Relaxed structures from a DFT study of interstitial H near the interface of amorphous Al2O3 on amorphous InGa3Zn2O8

They can include metastable forms and reference structures, such as a clean host or a free molecule. Learned potentials proposed many of the starting structures, and made any amorphous part.

A periodic cell (Al104Ga60HIn20O316Zn40, net moment 1 μB), relaxed in HSE06:
541
Lattice="11 11 0 -11 11 0 0 0 25.3497" pbc="T T T"
Ga -2.677 3.894 0.221
O -3.191 9.355 0.217
O 7.892 9.383 0.212
O 0.181 9.898 0.213
Ga -2.609 14.945 0.222
In 2.512 3.824 0.321
O 0.282 20.887 0.282
In 2.523 14.904 0.399
Zn 3.526 11.699 0.639
O -5.423 7.183 0.686
Zn -3.559 11.283 0.665
Zn -7.411 11.681 0.669
O 5.862 7.169 0.784
Zn 7.589 11.308 0.813
Ga -1.483 9.069 0.927
Ga -5.474 16.141 0.857
Ga 5.541 16.238 0.948
O 3.677 5.432 0.964
Ga 3.099 7.201 0.953
Ga 3.43 18.32 0.984
Ga -1.417 20.077 0.958
O 1.317 7.67 1.137
O -5.245 14.145 1.145
O 3.682 16.452 1.137
O -2.177 5.485 1.156
In -0.171 6.147 1.181
O 5.789 14.193 1.208
O -2.051 16.482 1.181
O 1.506 18.705 1.191
In -0.03 17.183 1.263
O -2.015 2.863 1.605
O 3.12 10.073 1.583
O -2.012 13.847 1.586
O 0.307 0.977 1.733
Zn -0.057 2.865 1.694
O 0.302 11.945 1.712
O -8.054 13.313 1.675
O 2.941 13.308 1.669
Zn -0.052 13.862 1.656
Zn 1.286 9.93 1.84
O -7.731 10.144 1.761
Zn -9.567 9.686 1.899
O -2.059 10.537 2.137
O 8.976 10.486 2.209
O -4.749 11.384 2.203
O 6.4 11.415 2.349
O 0.596 4.534 2.414
O -1.153 7.8 2.354
O 0.734 15.471 2.369
O -1.133 18.788 2.362
O 3.815 7.655 2.599
Ga -4.955 13.136 2.614
Ga 5.632 7.336 2.659
O -7.089 7.829 2.743
Ga 6.129 13.169 2.656
O -5.013 16.472 2.677
O -5 5.55 2.777
Zn -2.742 6.447 2.808
Zn -2.689 17.413 2.831
H 5.335 9.493 3.034
O -3.787 8.05 3.076
Ga -0.785 11.407 3.148
Ga 3.845 9.828 3.225
Ga 10.274 11.38 3.17
Zn -2.233 3.755 3.268
Ga -5.409 7.324 3.304
O 7.209 7.962 3.262
Zn -2.268 14.671 3.274
Ga -7.158 9.93 3.469
In -3.732 10.045 3.477
Ga -8.147 13.078 3.471
Ga 2.906 13.056 3.463
O 0.362 9.901 3.607
O 0.392 20.849 3.611
In 7.265 9.978 3.677
Ga -0.249 8.116 3.948
O -3.72 13.484 3.937
O -6.331 13.615 3.859
O 4.702 13.607 3.872
Zn 4.782 15.642 3.913
Zn -6.143 15.68 3.945
O 0.938 17.742 3.926
O 1.058 6.821 3.971
O 3.019 11.343 4.027
O 7.336 13.584 3.975
Ga -0.293 19.103 3.997
Ga 1.239 4.886 4.097
Ga 1.277 15.824 4.093
O -8.124 11.417 4.155
O -0.932 1.905 4.255
O -2.256 5.31 4.326
Zn 2.925 7.135 4.335
O -1.003 12.891 4.263
O -2.278 16.222 4.329
Zn 2.794 18.167 4.3
O -5.587 9.802 4.396
O 1.802 3.039 4.586
O 3.12 5.236 4.638
O 1.809 13.938 4.597
O 3.102 16.235 4.662
O 3.066 8.982 4.858
O -2.358 10.716 4.932
O 4.88 7.209 5.03
O -8.035 8.955 5.006
Zn 1.689 10.413 5.039
O 8.727 10.773 4.997
O -5.872 7.255 5.131
Zn -9.388 10.377 5.127
Ga -2.698 12.555 5.214
Ga 8.372 12.619 5.203
O 6.023 9.793 5.365
O -0.924 8.084 5.63
Ga -5.506 13.512 5.563
Ga 5.518 13.566 5.59
O -5.072 15.323 5.646
O 5.922 15.359 5.618
O -0.964 19.078 5.677
O 0.555 15.704 5.834
Zn -0.257 2.954 5.895
O 0.564 4.757 5.857
Zn -0.284 13.925 5.891
Ga -6.381 8.882 5.962
Ga 4.535 8.92 6.049
O -4.358 12.194 6.111
In -3.15 5.016 6.228
O 6.73 12.347 6.194
In -3.147 15.991 6.239
Zn 4.833 16.924 6.431
O -2.175 2.951 6.487
Zn 4.863 5.972 6.47
O -2.227 13.866 6.506
In 2.468 14.877 6.542
In 2.463 3.903 6.552
Zn -0.213 6.405 6.61
Zn -0.207 17.372 6.598
In -1.901 9.584 6.696
O 0.761 10.364 6.671
O -6.929 13.491 6.749
O 0.666 21.307 6.744
In 9.189 9.671 6.784
O 4.081 13.456 6.758
O -6.454 10.471 6.989
O 4.374 10.523 7.138
Ga 6.248 10.749 7.054
O -3.91 9.202 7.207
Ga -4.685 10.85 7.378
O 0.996 2.515 7.475
O -1.788 5.824 7.482
O 1.392 7.146 7.451
O 0.981 13.489 7.457
O -1.752 16.723 7.477
O 1.374 18.084 7.501
O -4.639 17.11 7.649
O 3.669 5.142 7.736
O -4.654 6.048 7.657
O 7.308 9.368 7.699
Zn 1.682 11.664 7.726
O 3.665 16.107 7.734
O -6.747 8.068 7.764
O 4.28 8.068 7.764
Ga 0.909 8.835 7.775
Zn -9.492 11.643 7.818
Ga 0.922 19.775 7.834
O -2.133 11.269 8.079
O 9.192 11.421 8.056
In 8.033 13.15 8.43
O -0.845 8.904 8.455
Ga 4.522 12.866 8.454
Ga -6.534 12.954 8.457
In -2.937 13.235 8.491
O -0.807 19.894 8.538
Zn 2.899 6.75 8.714
Ga -7.104 9.802 8.663
O 6.155 12.038 8.66
O -4.856 12.192 8.701
Zn 2.935 17.719 8.709
In -4.798 7.837 8.785
Ga 3.883 9.797 8.808
In 6.247 7.892 8.869
O -7.817 11.76 8.902
Ga 5.48 15.826 8.919
Ga -5.525 15.878 8.935
O -3.846 3.968 8.956
O -8.899 9.511 8.989
O 2.064 9.527 8.978
O 3.14 11.829 9.01
O -3.857 15.036 8.986
Zn -2.16 5.082 9.206
Ga 0.386 13.747 9.231
Ga 0.386 2.76 9.253
Zn -2.174 16.178 9.26
O -1.347 3.211 9.52
O -1.341 14.24 9.531
O -5.489 9.719 9.62
O 4.553 14.287 9.639
O -6.484 14.339 9.653
O 0.35 0.913 9.787
O 1.642 3.979 9.848
Ga -1.391 10.946 9.785
Ga 9.685 10.96 9.797
O 0.237 11.909 9.755
O 1.652 14.947 9.834
O -6.099 6.293 9.945
Ga -1.468 7.922 9.888
O 5.381 9.585 9.868
O 4.893 6.33 9.963
O -3.192 7.362 9.982
O -3.133 18.219 9.991
Ga -1.442 18.92 9.953
O -0.894 6.248 10.318
O -0.804 17.261 10.347
Zn -8.985 11.079 10.415
Zn 1.877 11.072 10.401
Zn 6.318 11.199 10.523
O 8.251 11.979 10.544
O 2.154 6.933 10.648
Zn -4.69 11.254 10.573
O -2.771 12.019 10.564
O 2.251 17.921 10.691
Ga 3.116 3.377 10.841
Ga 3.137 14.322 10.802
O -1.189 9.478 10.985
O -1.182 20.49 11.02
In 0.762 5.433 11.168
In 0.839 16.415 11.182
O -7.957 9.825 11.408
O 2.933 9.84 11.386
In -1.865 2.581 11.645
O -8.5 12.8 11.582
O 2.475 12.785 11.582
Zn -3.179 6.325 11.724
In -1.831 13.588 11.669
Ga 4.399 17.38 11.735
Ga 4.452 6.395 11.762
Zn -3.14 17.308 11.787
Ga 2.208 8.299 11.927
O -0.024 3.548 11.972
O 3.588 4.695 12.049
O 5.357 12.022 12.048
O 0.003 14.55 11.99
O 3.56 15.662 12.027
Ga 2.243 19.314 11.954
O -2.783 4.463 12.135
O -5.645 12.038 12.078
O -2.763 15.451 12.161
O -4.944 6.92 12.388
O 6.094 6.918 12.42
Zn 3.7 11.19 12.524
Zn -7.274 11.174 12.603
O -0.678 1.116 12.845
Ga 1.106 1.571 12.835
Ga -1.147 9.089 12.844
O -0.676 12.114 12.853
Ga 1.108 12.577 12.851
Ga -1.124 20.104 12.862
O 3.513 7.479 12.993
O -2.508 7.842 12.964
O 0.631 8.315 13.002
O 3.511 18.462 13.026
O -2.482 18.848 12.981
O 0.658 19.331 13.016
O 0.627 5.644 13.28
O 0.655 16.649 13.293
Ga -4.783 12.872 13.426
Ga 6.201 12.86 13.402
Ga -4.273 8.235 13.532
Ga 6.755 8.251 13.55
O -9.006 11.097 13.547
O 1.998 11.103 13.549
O -2.943 13.118 13.629
O 8.045 13.116 13.608
Al 0.056 4.054 13.685
O -4.98 14.678 13.692
O 6.006 14.67 13.675
Al 0.074 15.065 13.7
Al -3.167 4.09 13.822
Zn 4.148 4.16 13.781
O -4.441 10.029 13.787
O 6.587 10.039 13.793
Al -3.15 15.085 13.848
Zn 4.134 15.156 13.767
O 1.296 2.877 14.085
O 1.302 13.878 14.101
Al 0.716 7.049 14.282
Al 0.733 18.056 14.292
O -1.27 10.021 14.429
O 9.736 10.034 14.441
O -1.445 4.033 14.6
Ga -1.529 11.944 14.593
Ga 9.462 11.956 14.584
O -1.429 15.04 14.612
O -3.482 5.603 14.79
Al 3.762 7.499 14.833
O -3.471 16.605 14.805
Al -7.236 7.496 14.858
O 4.238 5.714 15.037
O 4.23 16.701 15.039
O -5.206 7.608 15.099
O 5.804 7.617 15.103
O -7.605 9.308 15.104
O 3.399 9.299 15.098
O -5.463 12.361 15.122
O 5.537 12.363 15.115
Al -8.963 10.484 15.175
Al 2.046 10.483 15.163
O 2.113 6.779 15.263
O -0.649 7.279 15.333
Al -4.503 10.838 15.32
Al 6.501 10.849 15.322
O 2.113 17.782 15.293
O -0.643 18.286 15.333
O 3.329 3.439 15.502
O 3.327 14.43 15.509
Al -5.095 5.784 15.627
Al -5.089 16.795 15.635
Al -2.212 6.494 15.737
Al -2.2 17.497 15.749
O -0.435 1.912 15.896
Al 1.471 2.524 15.855
Al 2.587 5.128 15.896
Al -1.015 8.994 15.939
O -2.909 11.374 15.905
O 8.092 11.382 15.911
O -0.428 12.905 15.902
Al 1.485 13.518 15.864
Al 2.589 16.121 15.9
Al -1.013 20 15.94
O 0.715 9.657 16.035
O 0.892 4.287 16.138
O -2.698 8.219 16.092
O -8.68 11.977 16.054
O 2.331 11.967 16.061
O 0.891 15.282 16.148
O -2.689 19.223 16.1
O 0.707 20.661 16.052
Al -6.172 13.704 16.17
Al 4.829 13.697 16.167
Al -1.123 3.574 16.398
Al -1.108 14.574 16.405
O -5.224 9.802 16.522
O 5.78 9.809 16.523
O -5.132 15.128 16.487
O 5.868 15.121 16.48
Al -4.37 8.211 16.735
Al 6.637 8.22 16.738
Al -6.891 9.368 16.744
Al 4.116 9.362 16.732
O -1.952 5.182 16.931
O -2.828 13.875 16.948
O -1.944 16.184 16.943
O -2.834 2.872 16.955
O -6.897 7.654 17.004
O 4.111 7.653 17.014
O -4.249 6.371 17.172
O -4.242 17.379 17.178
Al -3.613 4.417 17.359
Al -3.608 15.418 17.362
Al -2.941 12.215 17.469
Al 8.059 12.214 17.479
O 2.717 5.319 17.636
O -8.056 10.208 17.634
O 2.961 10.198 17.641
O 2.719 16.311 17.639
O -6.61 12.949 17.66
O 4.404 12.944 17.665
O 1.626 2.535 17.816
Al 1.208 9.619 17.764
O 1.636 13.528 17.819
Al 1.197 20.624 17.786
Al -8.24 12.034 17.922
Al 2.776 12.026 17.923
O -0.727 9.108 18.085
O -0.724 20.114 18.122
O -0.614 3.463 18.22
Al 1.254 4.351 18.226
Al 2.957 6.989 18.163
O 1.488 7.959 18.233
O -0.605 14.462 18.228
Al 1.255 15.349 18.23
Al 2.95 17.984 18.155
O 1.489 18.96 18.241
O -4.373 11.623 18.317
O 6.633 11.617 18.337
O -4.079 8.529 18.463
O 6.93 8.541 18.465
O -1.541 11.816 18.472
O 9.449 11.813 18.492
Al 0.012 1.809 18.558
O 0.2 5.738 18.574
O -10.028 11.205 18.602
O 0.982 11.19 18.596
Al 0.023 12.803 18.554
O 0.204 16.742 18.58
Al -3.664 6.829 18.93
Al -0.162 7.435 18.946
Al -3.663 17.839 18.932
Al -1.445 5.059 18.956
Al -1.44 16.063 18.959
Al -0.161 18.438 18.958
O -3.409 4.781 19.08
O -1.921 6.865 19.089
O -3.407 15.78 19.085
O -1.921 17.866 19.094
Al -5.777 12.549 19.199
Al 5.234 12.553 19.212
Al -1.444 10.246 19.318
Al -4.538 10.061 19.373
Al 6.471 10.066 19.382
Al 9.544 10.246 19.352
O -6.201 9.358 19.623
O 4.828 9.351 19.678
O -7.506 11.929 19.661
O 3.503 11.928 19.668
O 3.544 6.821 19.798
O 3.559 17.809 19.781
O 1.947 4.259 20.038
O 1.945 15.259 20.036
O -4.95 6.439 20.094
O 6.046 6.445 20.09
O -4.965 13.915 20.123
O 6.058 13.905 20.136
O -2.942 10.085 20.193
O 8.046 10.063 20.233
O 0.545 1.887 20.273
O 0.561 12.875 20.267
Al -9.943 11.146 20.486
Al 1.079 11.127 20.472
Al -4.768 15.703 20.508
Al 6.229 15.695 20.514
Al -6.013 7.835 20.619
O -8.827 9.738 20.585
O 2.214 9.73 20.607
O -5.184 11.46 20.604
O 5.81 11.462 20.632
O -1.139 4.694 20.679
O 0.279 7.488 20.665
Al 4.995 7.831 20.661
Al -7.153 10.456 20.658
Al 3.883 10.478 20.685
O -1.133 15.703 20.684
O 0.275 18.489 20.677
Al 3.008 5.488 20.797
O -0.469 10.299 20.75
Al 3.022 16.481 20.788
O -0.485 21.321 20.785
Al 1.381 3.055 21.217
Al 1.397 14.044 21.212
O 4.45 4.619 21.395
O 4.444 15.578 21.372
Al 0.121 5.823 21.521
Al 1.819 8.13 21.531
Al -4.341 12.814 21.451
Al 6.653 12.819 21.489
Al 0.15 16.812 21.524
Al 1.808 19.142 21.527
O -4.675 8.613 21.57
O 6.337 8.559 21.653
O 1.877 6.234 21.923
O -7.329 8.223 21.871
O 3.681 8.165 21.921
Al -3.311 9.581 21.851
Al 7.691 9.557 21.897
O 1.903 17.248 21.913
O -3.742 4.862 22.026
O 8.324 13.328 22.003
O -2.675 13.351 21.957
O -3.738 15.886 22.021
Al -2.053 4.209 22.149
Al -2.056 15.21 22.135
O -8.246 13.447 22.228
O 2.763 13.431 22.227
O -9.913 11.38 22.284
O 1.086 11.365 22.265
O 0.487 3.974 22.395
O 0.524 14.985 22.388
O -7.01 10.94 22.457
O 4.001 10.925 22.499
Al -0.305 10.159 22.56
Al -6.783 14.363 22.618
Al 4.206 14.37 22.648
Al -0.292 21.17 22.597
O -1.841 9.054 22.687
O -1.812 20.058 22.719
O -1.148 6.033 22.752
O -3.815 11.092 22.822
O -5.296 13.427 22.816
O -1.089 17.029 22.779
O 7.18 11.072 22.875
O 5.693 13.433 22.855
O 0.858 8.801 23.019
Al -8.442 11.825 23.029
Al 2.549 11.815 23.021
O 0.887 19.808 23.041
Al -4.384 5.75 23.423
O -5.951 6.381 23.399
Al -2.499 12.35 23.434
Al -4.335 16.778 23.434
Al -1.725 7.47 23.504
Al -6.739 7.9 23.468
Al 4.259 7.906 23.532
Al -5.548 10.786 23.477
Al 8.499 12.324 23.484
Al -1.632 18.476 23.535
O 5.099 6.409 23.577
Al 5.453 10.8 23.553
O -0.995 11.482 23.819
O 10.022 11.472 23.887
O -1.688 14.784 23.926
O -1.696 3.784 23.953
O -3.388 7.104 23.998
O -3.31 18.117 23.986
Al 0.064 3.952 24.062
O -5.566 9.133 24.109
Al 0.077 14.991 24.051
O 5.433 9.137 24.188
O -6.885 14.438 24.379
O 4.086 14.462 24.411
O 2.872 7.985 24.629
O 2.945 19.01 24.636
O -8.846 11.573 24.691
O 2.095 11.579 24.667
Al -5.226 13.543 24.725
O -4.34 4.569 24.808
Al 1.023 8.389 24.761
O -3.426 12.885 24.844
Al 5.747 13.58 24.779
O -4.278 15.566 24.797
Al 1.117 19.38 24.788
O -5.819 11.819 24.884
O 5.154 11.855 24.936
O 7.572 12.891 24.896
O 0.937 5.128 25.025
O -0.762 7.699 24.971
Al -4.384 8.181 25.029
Al 6.713 8.208 25.004
O 0.962 16.148 25.027
O -0.661 18.698 25.008
O 0.569 2.592 25.074
O 0.51 13.603 25.062
Al 0.435 0.741 25.226
Al 0.374 11.768 25.152
